Relaxed structures from a DFT study of gaseous SiH3(NMe2); name: (dimethylamino)silane

They can include metastable forms and fragments. An ion may have rearranged or come apart. Learned potentials proposed many of the starting structures.

The cation of SiH3(NMe2) (2 C, 9 H, 1 N and 1 Si atoms, charge +1, doublet), relaxed in ωB97X-D3(BJ):
13
pbc="F F F"
Si 1.445 0.906 -0.37
H 2.457 -0.151 -0.561
H 1.64 1.693 0.863
H 1.119 1.692 -1.57
C -0.087 -0.98 1.097
N -0.082 -0.052 -0.008
C -1.303 0.104 -0.76
H -0.988 -0.823 1.714
H 0.822 -0.876 1.704
H -0.139 -2.008 0.689
H -1.877 -0.835 -0.77
H -1.917 0.875 -0.251
H -1.089 0.456 -1.778
